Relaxed structures: Nb(110) on Sc2O3(110) (bixbyite structure)

The metal film is strained to fit the substrate, and the learned potential PET-MAD placed it. DFT then relaxed the substrate's upper half and the film's two nearest planes, with the rest of the film rigid.

The substrate's slab alone (48 O and 32 Sc atoms), relaxed in r2SCAN+rVV10:
80
Lattice="-2.8328 8.0123 0 -8.4983 0 0 0 0 32.8113" pbc="T T F"
O -3.142 1.201 5.5
O -3.72 6.732 5.508
Sc -7.443 5.086 5.617
O -8.065 7.026 5.58
O -6.386 3.327 5.669
Sc -4.467 2.662 5.793
O -9.337 4.728 5.83
Sc -10.151 6.725 5.796
O -7.642 0.672 5.874
Sc -1.221 0.722 5.96
O -3.653 3.979 7
Sc -6.903 7.855 7.01
Sc -7.137 2.012 7.245
O -6.36 5.746 7.156
O -9.188 2.316 7.304
Sc -4.261 5.977 7.326
O -5.024 1.665 7.42
Sc -1.625 4.112 7.621
O -2.196 6.198 7.683
O -4.843 7.965 7.674
O -7.681 0.731 8.933
Sc -4.477 3.147 8.888
O -7.677 7.304 8.915
O -6.605 3.238 8.996
Sc -1.202 1.279 9.107
Sc -6.884 5.287 9.134
O -8.908 4.862 9.195
O -2.437 3.002 9.269
O -4.722 5.174 9.267
Sc -9.705 6.878 9.362
O -2.162 0.096 10.507
Sc -6.889 1.864 10.559
O -4.737 2.042 10.587
Sc -1.422 4.009 10.836
O -2.42 5.863 10.77
Sc -7.082 8.01 10.808
O -8.91 2.149 10.91
O -6.601 5.97 11.083
Sc -4.452 6.153 11.085
O -9.168 7.912 11.157
Sc -1.623 1.147 12.319
O -6.604 2.821 12.402
O -8.908 4.99 12.41
O -2.429 3.14 12.473
Sc -4.459 2.721 12.59
Sc -10.119 6.715 12.57
O -3.655 0.722 12.72
O -4.739 4.774 12.662
O -3.655 7.283 12.732
Sc -6.884 4.873 12.848
O -0.678 1.776 14.045
O -9.3 7.995 13.977
Sc -9.713 3.85 14.051
Sc -7.085 2.002 14.259
Sc -4.259 6.008 14.293
O -6.333 6.34 14.259
O -2.172 5.66 14.366
Sc -4.47 0.152 14.513
O -5.009 2.231 14.574
O -7.677 4.009 14.651
Sc -10.151 7.106 15.805
O -2.044 3.248 15.867
O -4.857 4.715 15.919
O -3.761 7.242 15.9
O -7.569 1.198 16.133
Sc -1.217 1.267 16.063
Sc -6.862 5.294 16.142
O -3.283 0.88 16.156
O -8.081 7.011 16.218
Sc -4.114 2.84 16.459
O -7.792 4.085 17.477
Sc -4.012 5.781 17.463
O -10.416 5.99 17.459
Sc -1.465 3.984 17.646
Sc -7.094 7.987 17.609
O -5.344 1.708 17.816
Sc -7.347 2.216 17.805
O -5.894 6.429 17.837
O -0.845 1.958 17.983
O -3.442 3.921 18.063

The strained film alone (36 Nb atoms), relaxed in r2SCAN+rVV10:
36
Lattice="-2.8328 8.0123 0 -8.4983 0 0 0 0 32.8113" pbc="T T F"
Nb -1.829 0.772 20.269
Nb -4.976 1.662 20.269
Nb -8.124 2.552 20.269
Nb -2.773 3.443 20.269
Nb -5.921 4.333 20.269
Nb -9.068 5.223 20.269
Nb -3.717 6.113 20.269
Nb -6.865 7.004 20.269
Nb -10.013 7.894 20.269
Nb -0.257 0.328 22.528
Nb -3.404 1.218 22.528
Nb -6.551 2.108 22.528
Nb -1.201 2.998 22.528
Nb -4.348 3.889 22.528
Nb -7.496 4.779 22.528
Nb -2.145 5.669 22.528
Nb -5.293 6.559 22.528
Nb -8.44 7.449 22.528
Nb -1.83 0.773 24.871
Nb -4.978 1.664 24.871
Nb -8.125 2.554 24.871
Nb -2.775 3.444 24.871
Nb -5.922 4.335 24.871
Nb -9.07 5.225 24.871
Nb -3.719 6.115 24.871
Nb -6.866 7.005 24.871
Nb -10.014 7.895 24.871
Nb -0.257 0.328 27.201
Nb -3.404 1.218 27.201
Nb -6.552 2.109 27.201
Nb -1.201 2.999 27.201
Nb -4.348 3.889 27.201
Nb -7.496 4.78 27.201
Nb -2.145 5.67 27.201
Nb -5.293 6.56 27.201
Nb -8.44 7.45 27.201
